Relaxed crystal structures

Co2Sn13 (P-1), relaxed in r2SCAN:
{"group": "P-1", "cell": {"a": 6.883, "b": 6.913, "c": 8.971, "alpha": 65.85, "beta": 87.51, "gamma": 85}, "sites": [["Co", "2i", 0.1004, 0.9613, 0.2639], ["Sn", "1a", 0, 0, 0], ["Sn", "2i", 0.0368, 0.3585, 0.1706], ["Sn", "2i", 0.2279, 0.2417, 0.6628], ["Sn", "2i", 0.2247, 0.9144, 0.5419], ["Sn", "2i", 0.2295, 0.5802, 0.3318], ["Sn", "2i", 0.4051, 0.5125, 0.8179], ["Sn", "2i", 0.4365, 0.0729, 0.1366]]}

YSn2 (Cmcm), relaxed in PBEsol:
{"group": "Cmcm", "cell": {"a": 4.366, "b": 16.131, "c": 4.307}, "sites": [["Y", "4c", 0, 0.0986, 0.25], ["Sn", "4c", 0, 0.4362, 0.25], ["Sn", "4c", 0, 0.7494, 0.25]]}

CaCuSn3 (I4mm), relaxed in r2SCAN:
{"group": "I4mm", "cell": {"a": 4.829, "c": 10.753}, "sites": [["Ca", "2a", 0, 0, 0], ["Cu", "2a", 0, 0, 0.6604], ["Sn", "2a", 0, 0, 0.4259], ["Sn", "4b", 0, 0.5, 0.2575]]}

NaCuSn3 (I4mm), relaxed in r2SCAN:
{"group": "I4mm", "cell": {"a": 4.662, "c": 11.538}, "sites": [["Na", "2a", 0, 0, 0], ["Cu", "2a", 0, 0, 0.6242], ["Sn", "2a", 0, 0, 0.4038], ["Sn", "4b", 0, 0.5, 0.2349]]}

BaCuSn3 (I4mm), relaxed in r2SCAN:
{"group": "I4mm", "cell": {"a": 4.944, "c": 11.015}, "sites": [["Ba", "2a", 0, 0, 0], ["Cu", "2a", 0, 0, 0.6487], ["Sn", "2a", 0, 0, 0.4095], ["Sn", "4b", 0, 0.5, 0.2482]]}
